Relaxed structures from a DFT study of a vacancy of S beside a vacancy of S across the layer in free-standing monolayer 2H-MoS2

They can include metastable forms and reference structures, such as a clean host or a free molecule. Learned potentials proposed many of the starting structures, and made any amorphous part.

A slab (Mo36S70, charge -2), relaxed in r2SCAN+rVV10:
106
Lattice="19.0338 0 0 -9.5169 16.4837 0 0 0 19" pbc="T T F"
S 3.103 1.793 7.919
S 6.323 1.823 7.946
S 9.515 1.83 7.948
S 12.705 1.841 7.945
S 15.933 1.869 7.949
S 4.717 4.551 7.949
S 7.907 4.574 7.948
S 11.089 4.582 7.947
S 14.264 4.584 7.946
S -3.173 7.303 7.945
S -0.01 7.279 7.948
S 6.322 7.32 7.949
S 9.5 7.335 7.949
S 12.678 7.335 7.947
S -4.76 10.073 7.948
S -1.581 10.054 7.947
S 1.589 10.052 7.949
S 7.924 10.096 7.949
S 11.094 10.096 7.948
S -6.351 12.844 7.946
S -3.162 12.811 7.946
S 0.013 12.811 7.947
S 3.189 12.825 7.949
S 9.519 12.872 7.95
S -4.738 15.555 7.938
S -1.574 15.561 7.946
S 1.602 15.57 7.947
S 4.789 15.596 7.947
S -7.935 15.651 7.921
S 1.5 4.399 7.972
S -1.583 4.488 7.951
S 3.141 7.269 7.951
S 4.758 10.073 7.951
S 6.377 12.876 7.951
S 8.04 15.735 7.973
Mo 12.707 0.008 9.5
Mo 15.883 0.068 9.5
Mo 0.186 0.238 9.5
Mo 1.482 2.468 9.5
Mo -1.493 2.682 9.5
Mo 4.723 2.725 9.5
Mo 7.916 2.739 9.5
Mo 11.105 2.748 9.5
Mo 14.289 2.764 9.5
Mo -0.046 5.433 9.5
Mo 3.12 5.419 9.5
Mo 6.314 5.482 9.5
Mo 9.498 5.497 9.5
Mo 12.675 5.501 9.5
Mo 15.854 5.469 9.5
Mo -1.586 8.217 9.5
Mo 1.57 8.209 9.5
Mo 4.733 8.224 9.5
Mo 14.275 8.237 9.5
Mo 7.913 8.252 9.5
Mo 11.091 8.257 9.5
Mo -6.346 11.006 9.5
Mo -3.166 10.979 9.5
Mo 0.005 10.975 9.5
Mo 3.173 10.986 9.5
Mo 6.346 11.02 9.5
Mo 9.512 11.023 9.5
Mo -4.747 13.734 9.5
Mo -1.574 13.727 9.5
Mo 1.598 13.735 9.5
Mo -7.931 13.78 9.5
Mo 4.776 13.764 9.5
Mo 7.969 13.821 9.5
Mo -6.32 16.47 9.5
Mo -3.165 16.473 9.5
Mo 0.01 16.48 9.5
S 1.5 4.399 11.028
S -1.583 4.488 11.049
S 3.141 7.269 11.049
S 4.758 10.072 11.05
S 6.377 12.876 11.049
S 8.04 15.735 11.027
S 3.103 1.793 11.081
S 6.322 1.824 11.054
S 9.515 1.83 11.052
S 12.705 1.841 11.056
S 15.933 1.869 11.052
S 4.717 4.551 11.051
S 7.907 4.574 11.052
S 11.089 4.582 11.053
S 14.264 4.584 11.055
S -3.173 7.303 11.056
S -0.01 7.278 11.053
S 6.322 7.32 11.051
S 9.5 7.335 11.052
S 12.678 7.335 11.054
S -4.76 10.073 11.052
S -1.581 10.054 11.054
S 1.589 10.052 11.051
S 7.924 10.096 11.051
S 11.094 10.096 11.053
S -6.351 12.844 11.054
S -3.162 12.811 11.054
S 0.013 12.811 11.054
S 3.189 12.825 11.051
S 9.519 12.872 11.051
S -4.738 15.555 11.063
S -1.574 15.561 11.054
S 1.602 15.57 11.054
S 4.789 15.596 11.054
S -7.935 15.651 11.08

A slab (Mo36S70, charge -2, net moment 2 μB), relaxed in r2SCAN+rVV10:
106
Lattice="19.0338 0 0 -9.5169 16.4837 0 0 0 19" pbc="T T F"
S 3.065 1.837 7.947
S 6.311 1.832 7.948
S 9.516 1.832 7.949
S 12.721 1.833 7.947
S 15.967 1.838 7.947
S -1.539 4.484 7.947
S 1.538 4.484 7.948
S 4.734 4.565 7.949
S 7.922 4.574 7.948
S 11.11 4.574 7.948
S 14.297 4.566 7.949
S -3.158 7.298 7.948
S 0 7.302 7.948
S 3.156 7.297 7.948
S 6.335 7.321 7.948
S 9.516 7.326 7.948
S 12.696 7.322 7.948
S -4.759 10.073 7.949
S -1.586 10.067 7.947
S 1.586 10.067 7.947
S 4.758 10.073 7.949
S 7.93 10.083 7.948
S 11.103 10.083 7.948
S -6.362 12.848 7.947
S -3.178 12.824 7.947
S 0 12.82 7.947
S 3.178 12.824 7.947
S 6.362 12.849 7.947
S 9.517 12.848 7.949
S -4.779 15.58 7.948
S -1.592 15.571 7.947
S 1.592 15.571 7.947
S 4.779 15.58 7.948
S -7.989 15.657 7.947
S 7.989 15.658 7.948
Mo 3.14 0.018 9.5
Mo 6.33 -0.001 9.5
Mo 9.517 -0.001 9.5
Mo 12.703 0 9.5
Mo 15.893 0.019 9.5
Mo 0 0.163 9.5
Mo -1.447 2.666 9.5
Mo 1.445 2.666 9.5
Mo 4.712 2.744 9.5
Mo 7.915 2.742 9.5
Mo 11.116 2.742 9.5
Mo 14.319 2.745 9.5
Mo -3.148 5.457 9.5
Mo 0 5.458 9.5
Mo 3.146 5.457 9.5
Mo 6.33 5.486 9.5
Mo 9.516 5.491 9.5
Mo 12.702 5.487 9.5
Mo -4.748 8.232 9.5
Mo -1.579 8.23 9.5
Mo 1.578 8.23 9.5
Mo 4.746 8.232 9.5
Mo 7.926 8.244 9.5
Mo 11.105 8.244 9.5
Mo -6.348 11.004 9.5
Mo -3.172 10.99 9.5
Mo 0 10.986 9.5
Mo 3.171 10.99 9.5
Mo 6.347 11.005 9.5
Mo 9.516 11.006 9.5
Mo -4.765 13.749 9.5
Mo -1.588 13.737 9.5
Mo 1.588 13.738 9.5
Mo 4.765 13.749 9.5
Mo -7.951 13.778 9.5
Mo 7.95 13.778 9.5
S 3.065 1.837 11.053
S 6.311 1.832 11.053
S 9.516 1.832 11.051
S 12.721 1.833 11.052
S 15.967 1.838 11.053
S -1.539 4.484 11.053
S 1.538 4.484 11.053
S 4.734 4.565 11.051
S 7.922 4.574 11.052
S 11.11 4.574 11.052
S 14.297 4.566 11.051
S -3.158 7.298 11.052
S -0.001 7.302 11.052
S 3.156 7.297 11.053
S 6.335 7.322 11.052
S 9.516 7.327 11.052
S 12.696 7.322 11.052
S -4.759 10.073 11.051
S -1.586 10.067 11.053
S 1.586 10.067 11.053
S 4.758 10.073 11.051
S 7.93 10.083 11.052
S 11.103 10.083 11.052
S -6.362 12.848 11.053
S -3.178 12.824 11.053
S 0 12.82 11.053
S 3.178 12.824 11.053
S 6.362 12.849 11.052
S 9.516 12.848 11.051
S -4.779 15.58 11.052
S -1.592 15.571 11.053
S 1.592 15.571 11.053
S 4.779 15.58 11.052
S -7.989 15.657 11.053
S 7.989 15.658 11.052

A slab (Mo36S70, charge -2, net moment 2 μB), relaxed in HSE06:
106
Lattice="18.902 0 0 -9.451 16.3696 0 0 0 19" pbc="T T F"
S 3.05 1.824 7.956
S 6.27 1.82 7.956
S 9.451 1.819 7.957
S 12.632 1.82 7.955
S 15.852 1.825 7.955
S -1.53 4.458 7.956
S 1.529 4.457 7.956
S 4.704 4.535 7.957
S 7.868 4.542 7.955
S 11.033 4.542 7.955
S 14.197 4.535 7.956
S -3.136 7.248 7.956
S 3.136 7.248 7.956
S 0 7.255 7.956
S 6.293 7.271 7.955
S 9.451 7.275 7.955
S 12.609 7.271 7.955
S -4.726 10.003 7.957
S -1.575 9.997 7.955
S 1.575 9.997 7.955
S 4.726 10.003 7.957
S 7.875 10.012 7.955
S 11.027 10.012 7.955
S -3.155 12.735 7.955
S 0 12.732 7.954
S 3.155 12.735 7.955
S -6.317 12.758 7.956
S 6.317 12.758 7.955
S 9.451 12.756 7.956
S -7.93 15.544 7.955
S -4.743 15.47 7.955
S -1.58 15.463 7.955
S 1.58 15.463 7.955
S 4.743 15.47 7.955
S 7.93 15.545 7.955
Mo 3.124 0.015 9.5
Mo 6.288 0 9.5
Mo 9.451 -0.001 9.5
Mo 12.614 0 9.499
Mo 15.777 0.016 9.499
Mo 0.001 0.154 9.499
Mo -1.442 2.651 9.5
Mo 1.442 2.651 9.5
Mo 4.684 2.726 9.5
Mo 7.863 2.724 9.5
Mo 11.039 2.724 9.499
Mo 14.217 2.727 9.499
Mo -3.129 5.421 9.5
Mo 0 5.426 9.5
Mo 3.128 5.421 9.5
Mo 6.289 5.45 9.5
Mo 12.613 5.45 9.5
Mo 9.451 5.453 9.5
Mo -4.715 8.176 9.5
Mo -1.569 8.174 9.5
Mo 1.569 8.174 9.5
Mo 4.715 8.176 9.5
Mo 7.873 8.187 9.5
Mo 11.029 8.187 9.5
Mo -6.303 10.926 9.5
Mo -3.15 10.913 9.5
Mo 0 10.911 9.5
Mo 3.15 10.913 9.5
Mo 6.303 10.927 9.499
Mo 9.451 10.927 9.499
Mo -1.577 13.642 9.5
Mo 1.577 13.642 9.5
Mo -7.895 13.678 9.5
Mo -4.731 13.652 9.5
Mo 4.732 13.652 9.499
Mo 7.895 13.678 9.499
S 3.05 1.824 11.045
S 6.27 1.82 11.044
S 9.451 1.819 11.043
S 12.632 1.82 11.044
S 15.851 1.824 11.044
S -1.53 4.458 11.044
S 1.529 4.458 11.045
S 4.705 4.535 11.044
S 7.869 4.542 11.044
S 11.033 4.542 11.044
S 14.197 4.535 11.043
S -3.136 7.248 11.044
S 3.136 7.248 11.044
S 0 7.255 11.045
S 6.293 7.271 11.044
S 9.451 7.275 11.044
S 12.609 7.271 11.044
S -4.726 10.003 11.043
S -1.575 9.998 11.045
S 1.575 9.998 11.045
S 4.726 10.003 11.043
S 7.875 10.012 11.044
S 11.027 10.012 11.044
S -3.155 12.735 11.045
S 0 12.732 11.046
S 3.156 12.735 11.045
S -6.317 12.758 11.044
S 6.317 12.758 11.043
S 9.451 12.756 11.043
S -7.93 15.544 11.044
S -4.743 15.47 11.045
S -1.58 15.463 11.045
S 1.581 15.463 11.045
S 4.743 15.47 11.044
S 7.93 15.545 11.043

A slab (Mo36S70, charge -2), relaxed in HSE06:
106
Lattice="18.902 0 0 -9.451 16.3696 0 0 0 19" pbc="T T F"
S -1.504 4.506 7.927
S 1.505 4.508 7.926
S 0 7.302 7.945
S 2.952 1.831 7.982
S 6.236 1.82 7.959
S 9.451 1.819 7.959
S 12.666 1.819 7.96
S 15.951 1.83 7.982
S 4.681 4.523 7.958
S 7.86 4.53 7.957
S 11.042 4.529 7.957
S 14.221 4.523 7.958
S -3.133 7.258 7.955
S 3.133 7.259 7.955
S 6.285 7.256 7.956
S 9.451 7.254 7.956
S 12.617 7.255 7.956
S -4.725 10 7.956
S -1.577 10.018 7.954
S 1.577 10.018 7.954
S 4.725 10 7.956
S 7.873 9.987 7.955
S 11.029 9.987 7.955
S -6.319 12.739 7.954
S -3.163 12.744 7.955
S 0 12.748 7.955
S 3.162 12.744 7.955
S 6.319 12.739 7.954
S 9.451 12.715 7.953
S -7.948 15.5 7.958
S -4.769 15.473 7.956
S -1.591 15.472 7.958
S 1.59 15.472 7.958
S 4.768 15.472 7.956
S 7.947 15.499 7.958
Mo 6.266 0.002 9.5
Mo 9.451 0.003 9.5
Mo 12.636 0.002 9.5
Mo -0.001 0.109 9.5
Mo 4.635 2.721 9.5
Mo 7.848 2.715 9.5
Mo 11.054 2.715 9.5
Mo 14.268 2.72 9.5
Mo -1.278 2.779 9.5
Mo 1.28 2.783 9.5
Mo -3.114 5.434 9.5
Mo 3.114 5.435 9.5
Mo 6.275 5.435 9.5
Mo 9.451 5.435 9.5
Mo 12.627 5.435 9.5
Mo 0 5.489 9.5
Mo -4.712 8.173 9.5
Mo -1.571 8.197 9.5
Mo 1.571 8.197 9.5
Mo 4.712 8.174 9.5
Mo 7.869 8.165 9.5
Mo 11.033 8.165 9.5
Mo -3.155 10.922 9.5
Mo 0 10.928 9.5
Mo 3.154 10.922 9.5
Mo 6.304 10.912 9.5
Mo 9.451 10.894 9.5
Mo 12.598 10.912 9.5
Mo 7.9 13.642 9.5
Mo 11.001 13.642 9.5
Mo -4.745 13.651 9.5
Mo -1.583 13.652 9.5
Mo 1.582 13.652 9.5
Mo 4.744 13.651 9.5
Mo -6.374 16.356 9.5
Mo 6.373 16.355 9.5
S 2.952 1.831 11.018
S 6.236 1.82 11.041
S 9.451 1.819 11.041
S 12.666 1.819 11.041
S 15.951 1.83 11.018
S 4.681 4.523 11.042
S 7.86 4.529 11.043
S 11.042 4.529 11.043
S 14.221 4.523 11.042
S -3.133 7.258 11.045
S 3.133 7.259 11.045
S 6.285 7.256 11.044
S 9.451 7.254 11.044
S 12.617 7.256 11.044
S -4.725 10 11.044
S -1.577 10.018 11.046
S 1.577 10.018 11.046
S 4.725 10 11.044
S 7.873 9.987 11.045
S 11.029 9.987 11.045
S -6.319 12.739 11.046
S -3.163 12.744 11.045
S 0 12.748 11.045
S 3.162 12.744 11.045
S 6.319 12.739 11.047
S 9.451 12.715 11.047
S -7.948 15.5 11.042
S -4.769 15.473 11.044
S -1.591 15.472 11.043
S 1.59 15.472 11.043
S 4.768 15.472 11.045
S 7.947 15.499 11.042
S -1.504 4.506 11.074
S 1.505 4.508 11.074
S 0 7.302 11.055

A slab (Mo36S70, charge +2), relaxed in HSE06:
106
Lattice="18.902 0 0 -9.451 16.3696 0 0 0 19" pbc="T T F"
S 3.025 1.832 7.96
S 6.264 1.822 7.963
S 9.45 1.82 7.959
S 12.638 1.822 7.96
S 15.879 1.832 7.956
S -1.524 4.432 7.958
S 1.524 4.431 7.959
S 4.703 4.533 7.961
S 7.867 4.543 7.957
S 11.033 4.543 7.955
S 14.198 4.535 7.957
S -3.135 7.242 7.962
S 0 7.236 7.959
S 3.135 7.24 7.963
S 6.293 7.269 7.957
S 9.45 7.274 7.959
S 12.608 7.27 7.955
S -4.727 10.002 7.959
S -1.575 9.992 7.957
S 1.575 9.991 7.957
S 4.727 10.002 7.959
S 7.876 10.011 7.955
S 11.025 10.011 7.955
S -3.16 12.737 7.957
S 0 12.731 7.956
S 3.16 12.737 7.956
S -6.322 12.761 7.962
S 6.322 12.761 7.959
S 9.451 12.757 7.957
S -4.759 15.479 7.959
S -1.585 15.465 7.957
S 1.585 15.465 7.956
S 4.759 15.479 7.956
S -7.95 15.562 7.958
S 7.951 15.562 7.956
Mo 3.095 0.031 9.501
Mo 6.278 0.005 9.5
Mo 9.451 0.001 9.498
Mo 12.625 0.005 9.497
Mo 15.807 0.032 9.499
Mo 0 0.18 9.501
Mo -1.419 2.638 9.501
Mo 1.419 2.636 9.503
Mo 4.674 2.724 9.502
Mo 7.861 2.726 9.5
Mo 11.041 2.726 9.498
Mo 14.229 2.724 9.498
Mo -3.121 5.413 9.5
Mo 0 5.392 9.501
Mo 3.12 5.412 9.502
Mo 6.285 5.447 9.501
Mo 12.616 5.447 9.498
Mo 9.45 5.451 9.499
Mo -4.718 8.173 9.499
Mo -1.569 8.161 9.5
Mo 1.569 8.161 9.5
Mo 4.717 8.172 9.5
Mo 7.871 8.186 9.499
Mo 11.029 8.186 9.498
Mo -6.307 10.925 9.499
Mo -3.151 10.912 9.499
Mo 0 10.907 9.499
Mo 3.151 10.912 9.498
Mo 6.307 10.926 9.498
Mo 9.451 10.931 9.498
Mo -1.58 13.644 9.499
Mo 1.58 13.644 9.498
Mo -7.898 13.687 9.5
Mo -4.742 13.658 9.5
Mo 4.743 13.659 9.497
Mo 7.898 13.688 9.498
S 3.026 1.831 11.045
S 6.266 1.821 11.039
S 9.452 1.82 11.038
S 12.637 1.821 11.035
S 15.877 1.832 11.042
S -1.525 4.432 11.043
S 1.524 4.431 11.045
S 4.704 4.534 11.043
S 7.869 4.543 11.043
S 11.033 4.543 11.041
S 14.197 4.534 11.04
S -3.136 7.243 11.037
S 0 7.238 11.043
S 3.135 7.242 11.039
S 6.294 7.271 11.043
S 9.45 7.275 11.038
S 12.607 7.27 11.041
S -4.727 10.002 11.039
S -1.574 9.993 11.041
S 1.575 9.993 11.041
S 4.727 10.003 11.039
S 7.876 10.012 11.041
S 11.025 10.011 11.041
S -3.159 12.737 11.041
S 0.001 12.732 11.041
S 3.16 12.738 11.039
S -6.321 12.76 11.037
S 6.321 12.761 11.036
S 9.45 12.756 11.039
S -4.758 15.478 11.043
S -1.584 15.465 11.041
S 1.586 15.465 11.039
S 4.758 15.479 11.04
S -7.951 15.561 11.043
S 7.949 15.561 11.042

A slab (Mo36S70, charge -1, net moment 1 μB), relaxed in HSE06:
106
Lattice="18.902 0 0 -9.451 16.3696 0 0 0 19" pbc="T T F"
S -1.517 4.466 7.943
S 1.516 4.465 7.943
S 2.999 1.838 7.968
S 6.254 1.827 7.957
S 9.451 1.825 7.958
S 12.648 1.827 7.957
S 15.903 1.839 7.969
S 4.697 4.536 7.955
S 7.865 4.542 7.955
S 11.036 4.542 7.955
S 14.204 4.536 7.955
S -3.136 7.251 7.955
S 0 7.268 7.952
S 3.136 7.251 7.955
S 6.291 7.269 7.954
S 9.451 7.271 7.955
S 12.611 7.269 7.954
S -4.726 10.004 7.956
S -1.576 10.005 7.956
S 1.577 10.005 7.956
S 4.726 10.004 7.956
S 7.875 10.004 7.954
S 11.027 10.005 7.954
S -3.161 12.743 7.956
S 0 12.741 7.956
S 3.161 12.743 7.956
S 9.451 12.741 7.954
S -6.319 12.752 7.954
S 6.32 12.752 7.955
S -7.94 15.53 7.956
S -4.759 15.48 7.958
S -1.586 15.473 7.957
S 1.587 15.473 7.957
S 4.76 15.481 7.958
S 7.941 15.531 7.956
Mo 3.096 0.022 9.5
Mo 6.275 0.009 9.5
Mo 9.451 0.007 9.5
Mo 12.627 0.009 9.5
Mo 15.807 0.022 9.5
Mo 0.002 0.134 9.5
Mo -1.356 2.705 9.5
Mo 1.355 2.701 9.5
Mo 4.66 2.733 9.5
Mo 7.855 2.726 9.5
Mo 11.047 2.727 9.5
Mo 14.242 2.734 9.5
Mo -3.122 5.424 9.5
Mo 0 5.437 9.5
Mo 3.121 5.423 9.5
Mo 6.283 5.449 9.5
Mo 12.618 5.449 9.5
Mo 9.451 5.45 9.5
Mo -4.714 8.176 9.5
Mo -1.571 8.178 9.5
Mo 1.571 8.178 9.5
Mo 4.714 8.175 9.5
Mo 7.872 8.181 9.5
Mo 11.03 8.181 9.5
Mo -6.305 10.923 9.5
Mo -3.153 10.919 9.5
Mo 0 10.918 9.5
Mo 3.153 10.919 9.5
Mo 6.305 10.923 9.5
Mo 9.451 10.916 9.5
Mo -4.743 13.657 9.5
Mo -1.581 13.651 9.5
Mo 1.581 13.651 9.5
Mo 4.743 13.657 9.5
Mo 7.899 13.667 9.5
Mo 11.004 13.666 9.5
S 2.999 1.838 11.032
S 6.254 1.827 11.043
S 9.451 1.825 11.042
S 12.648 1.827 11.043
S 15.903 1.839 11.031
S 4.697 4.536 11.045
S 7.865 4.542 11.045
S 11.036 4.542 11.045
S 14.204 4.536 11.045
S -3.136 7.252 11.045
S 0 7.268 11.048
S 3.135 7.251 11.045
S 6.291 7.269 11.045
S 9.451 7.271 11.045
S 12.611 7.269 11.045
S -4.726 10.004 11.044
S -1.576 10.005 11.044
S 1.576 10.005 11.044
S 4.726 10.004 11.044
S 7.875 10.005 11.046
S 11.027 10.005 11.046
S -3.161 12.743 11.044
S 0 12.741 11.044
S 3.161 12.743 11.044
S 9.451 12.741 11.046
S -6.319 12.752 11.045
S 6.32 12.752 11.045
S -7.94 15.53 11.044
S -4.759 15.48 11.042
S -1.586 15.472 11.043
S 1.587 15.473 11.043
S 4.76 15.481 11.042
S 7.942 15.531 11.044
S -1.517 4.466 11.057
S 1.516 4.465 11.057

A slab (Mo36S70, charge -2), relaxed in HSE06:
106
Lattice="18.902 0 0 -9.451 16.3696 0 0 0 19" pbc="T T F"
S 3.081 1.777 7.926
S -4.702 15.446 7.945
S -7.875 15.541 7.926
S 6.278 1.811 7.955
S 9.448 1.819 7.956
S 12.617 1.83 7.953
S 15.821 1.86 7.957
S 1.487 4.368 7.982
S -1.576 4.463 7.958
S 4.683 4.52 7.958
S 7.851 4.543 7.956
S 11.011 4.551 7.955
S 14.163 4.554 7.953
S -0.011 7.23 7.956
S 3.119 7.218 7.959
S -3.153 7.254 7.954
S 6.278 7.269 7.957
S 9.433 7.285 7.956
S 12.589 7.285 7.955
S -4.728 10.005 7.956
S -1.57 9.985 7.955
S 1.578 9.983 7.957
S 4.726 10.002 7.959
S 7.869 10.025 7.957
S 11.017 10.026 7.956
S -3.139 12.722 7.954
S 0.014 12.723 7.955
S 3.168 12.738 7.957
S -6.307 12.755 7.955
S 6.334 12.786 7.959
S 9.453 12.782 7.957
S -1.562 15.454 7.954
S 1.592 15.463 7.955
S 4.758 15.49 7.955
S 7.986 15.626 7.982
Mo 12.619 0.01 9.5
Mo 15.776 0.069 9.5
Mo 0.193 0.23 9.5
Mo 1.475 2.445 9.5
Mo -1.482 2.67 9.5
Mo 4.689 2.707 9.5
Mo 7.86 2.721 9.5
Mo 11.027 2.731 9.5
Mo 14.19 2.748 9.5
Mo -0.047 5.398 9.5
Mo 3.099 5.38 9.5
Mo 6.27 5.444 9.5
Mo 15.741 5.433 9.5
Mo 9.431 5.46 9.5
Mo 12.585 5.465 9.5
Mo -1.576 8.162 9.5
Mo 1.56 8.152 9.5
Mo 4.701 8.166 9.5
Mo 7.858 8.195 9.5
Mo 11.013 8.2 9.5
Mo 14.174 8.181 9.5
Mo -6.303 10.929 9.5
Mo -3.144 10.904 9.5
Mo 0.006 10.9 9.5
Mo 3.153 10.91 9.5
Mo 6.304 10.942 9.5
Mo 9.446 10.945 9.5
Mo -4.713 13.638 9.5
Mo -1.562 13.632 9.5
Mo 1.588 13.641 9.5
Mo -7.876 13.684 9.5
Mo 4.745 13.669 9.5
Mo 7.915 13.723 9.5
Mo -6.272 16.353 9.5
Mo -3.142 16.359 9.5
Mo 0.01 16.367 9.5
S 6.278 1.811 11.045
S 9.448 1.819 11.044
S 12.617 1.83 11.046
S 15.821 1.859 11.042
S 1.487 4.368 11.018
S -1.576 4.462 11.041
S 4.683 4.52 11.042
S 7.852 4.543 11.044
S 11.011 4.551 11.045
S 14.163 4.554 11.047
S -0.011 7.23 11.044
S 3.119 7.218 11.041
S -3.153 7.254 11.046
S 6.278 7.269 11.043
S 9.433 7.285 11.044
S 12.589 7.285 11.045
S -4.728 10.005 11.044
S -1.57 9.985 11.045
S 1.578 9.983 11.042
S 4.726 10.003 11.041
S 7.869 10.026 11.043
S 11.017 10.026 11.044
S -3.139 12.722 11.046
S 0.014 12.723 11.045
S 3.169 12.738 11.042
S -6.307 12.755 11.045
S 6.334 12.787 11.04
S 9.453 12.782 11.042
S -1.562 15.454 11.046
S 1.592 15.463 11.045
S 4.758 15.49 11.044
S 7.985 15.626 11.018
S 3.081 1.777 11.074
S -4.702 15.446 11.055
S -7.875 15.541 11.073

A slab (Mo36S70, charge +2), relaxed in r2SCAN+rVV10:
106
Lattice="19.0338 0 0 -9.5169 16.4837 0 0 0 19" pbc="T T F"
S 3.045 1.845 7.949
S 15.988 1.844 7.95
S -1.536 4.46 7.949
S 1.533 4.461 7.948
S 7.924 4.575 7.949
S 11.11 4.575 7.949
S 6.338 7.321 7.949
S 12.695 7.321 7.949
S 7.931 10.081 7.949
S 11.102 10.08 7.949
S -8.007 15.67 7.949
S 8.007 15.67 7.95
S 6.309 1.835 7.953
S 9.517 1.833 7.952
S 12.724 1.834 7.954
S 4.737 4.566 7.951
S 14.295 4.566 7.952
S -3.159 7.292 7.953
S -0.001 7.286 7.95
S 3.157 7.293 7.953
S 9.517 7.325 7.952
S -4.761 10.072 7.952
S -1.587 10.061 7.951
S 1.586 10.061 7.951
S 4.76 10.072 7.952
S -6.366 12.849 7.954
S -3.183 12.826 7.951
S 0 12.82 7.95
S 3.182 12.826 7.951
S 6.366 12.849 7.954
S 9.517 12.844 7.952
S -4.793 15.587 7.95
S -1.596 15.573 7.951
S 1.596 15.573 7.951
S 4.793 15.587 7.951
Mo 3.115 0.033 9.5
Mo 6.321 0.006 9.5
Mo 9.517 0.001 9.5
Mo 12.713 0.005 9.501
Mo 15.918 0.031 9.501
Mo 0 0.184 9.5
Mo -1.427 2.653 9.5
Mo 1.425 2.654 9.499
Mo 4.707 2.744 9.5
Mo 7.916 2.745 9.5
Mo 11.117 2.745 9.501
Mo 14.326 2.743 9.501
Mo -0.001 5.428 9.499
Mo -3.145 5.451 9.5
Mo 3.143 5.451 9.499
Mo 6.33 5.486 9.5
Mo 9.516 5.49 9.5
Mo 12.702 5.486 9.501
Mo -4.75 8.229 9.5
Mo -1.58 8.217 9.5
Mo 1.579 8.217 9.5
Mo 4.749 8.229 9.5
Mo 7.927 8.243 9.5
Mo 11.106 8.243 9.5
Mo -6.351 11.002 9.5
Mo -3.175 10.987 9.5
Mo -0.001 10.982 9.5
Mo 3.174 10.987 9.5
Mo 6.35 11.002 9.5
Mo 9.517 11.004 9.5
Mo -1.592 13.739 9.5
Mo 1.591 13.739 9.5
Mo -7.954 13.782 9.5
Mo -4.776 13.753 9.5
Mo 4.775 13.753 9.501
Mo 7.954 13.781 9.501
S 6.308 1.835 11.046
S 9.516 1.833 11.048
S 12.724 1.834 11.047
S 4.737 4.566 11.048
S 14.295 4.566 11.049
S -3.158 7.292 11.047
S -0.001 7.285 11.049
S 3.157 7.292 11.046
S 9.516 7.325 11.049
S -4.761 10.072 11.048
S -1.587 10.061 11.049
S 1.585 10.06 11.049
S 4.76 10.071 11.048
S -6.366 12.849 11.047
S -3.183 12.826 11.049
S 3.182 12.825 11.05
S 6.366 12.848 11.047
S 9.517 12.844 11.05
S -4.793 15.588 11.05
S -1.596 15.573 11.049
S 1.596 15.573 11.05
S 3.044 1.846 11.05
S 15.988 1.844 11.052
S -1.536 4.46 11.051
S 1.533 4.461 11.051
S 7.923 4.575 11.051
S 11.109 4.575 11.051
S 6.338 7.321 11.051
S 12.695 7.321 11.051
S 7.931 10.08 11.051
S 11.102 10.08 11.051
S 0 12.82 11.05
S 4.793 15.587 11.05
S -8.006 15.671 11.051
S 8.007 15.67 11.052

A slab (Mo36S70, charge +1, net moment 1 μB), relaxed in rev-vdW-DF2:
106
Lattice="19.0201 0 0 -9.5101 16.4719 0 0 0 19" pbc="T T F"
S 3.046 1.845 7.939
S 6.305 1.834 7.939
S 9.51 1.833 7.937
S 12.715 1.834 7.937
S 15.975 1.844 7.936
S -1.536 4.461 7.938
S 1.536 4.459 7.94
S 4.736 4.563 7.938
S 7.918 4.572 7.935
S 11.102 4.572 7.934
S 14.284 4.564 7.936
S -3.157 7.288 7.938
S 0 7.281 7.938
S 3.156 7.287 7.939
S 6.334 7.315 7.935
S 9.51 7.32 7.937
S 12.686 7.316 7.934
S -4.758 10.064 7.937
S -1.586 10.053 7.936
S 1.585 10.053 7.937
S 4.757 10.063 7.937
S 7.926 10.072 7.934
S 11.094 10.072 7.934
S -6.362 12.839 7.938
S -3.181 12.816 7.936
S 0 12.81 7.935
S 3.18 12.816 7.936
S 6.361 12.838 7.937
S 9.511 12.833 7.937
S -4.788 15.575 7.938
S -1.595 15.562 7.936
S 1.595 15.562 7.935
S 4.788 15.575 7.936
S -8 15.656 7.938
S 8 15.655 7.938
Mo 3.116 0.031 9.502
Mo 6.318 0.006 9.5
Mo 9.51 0.002 9.498
Mo 12.703 0.006 9.498
Mo 15.904 0.03 9.499
Mo 0 0.184 9.502
Mo -1.424 2.652 9.501
Mo 1.425 2.651 9.504
Mo 4.706 2.741 9.503
Mo 7.911 2.743 9.5
Mo 11.11 2.744 9.499
Mo 14.315 2.741 9.5
Mo -3.143 5.449 9.501
Mo 0 5.427 9.501
Mo 3.143 5.448 9.503
Mo 6.327 5.482 9.501
Mo 9.51 5.486 9.5
Mo 12.693 5.482 9.499
Mo -4.747 8.223 9.499
Mo -1.58 8.212 9.5
Mo 1.58 8.212 9.5
Mo 4.747 8.223 9.5
Mo 7.922 8.237 9.5
Mo 11.098 8.237 9.499
Mo -6.346 10.994 9.5
Mo -3.173 10.979 9.499
Mo 0 10.974 9.499
Mo 3.172 10.979 9.499
Mo 6.346 10.994 9.499
Mo 9.51 10.995 9.5
Mo -4.772 13.742 9.5
Mo -1.59 13.729 9.498
Mo 1.59 13.729 9.498
Mo 4.772 13.742 9.498
Mo -7.947 13.77 9.501
Mo 7.947 13.769 9.5
S 3.048 1.844 11.066
S 6.307 1.833 11.062
S 9.511 1.832 11.061
S 12.714 1.834 11.061
S 15.974 1.843 11.063
S -1.537 4.46 11.064
S 1.536 4.461 11.065
S 4.737 4.564 11.065
S 7.919 4.572 11.065
S 11.102 4.572 11.065
S 14.284 4.564 11.063
S -3.157 7.289 11.062
S 0 7.283 11.064
S 3.157 7.289 11.063
S 6.334 7.316 11.066
S 9.51 7.32 11.062
S 12.686 7.316 11.064
S -4.757 10.064 11.061
S -1.585 10.054 11.062
S 1.585 10.054 11.062
S 4.757 10.064 11.062
S 7.926 10.073 11.065
S 11.095 10.072 11.065
S -6.361 12.838 11.062
S -3.18 12.816 11.062
S 0 12.811 11.062
S 3.18 12.816 11.061
S 6.36 12.838 11.061
S 9.51 12.832 11.063
S -4.787 15.574 11.063
S -1.594 15.562 11.062
S 1.595 15.562 11.061
S 4.787 15.574 11.062
S -7.999 15.656 11.065
S 7.999 15.654 11.062
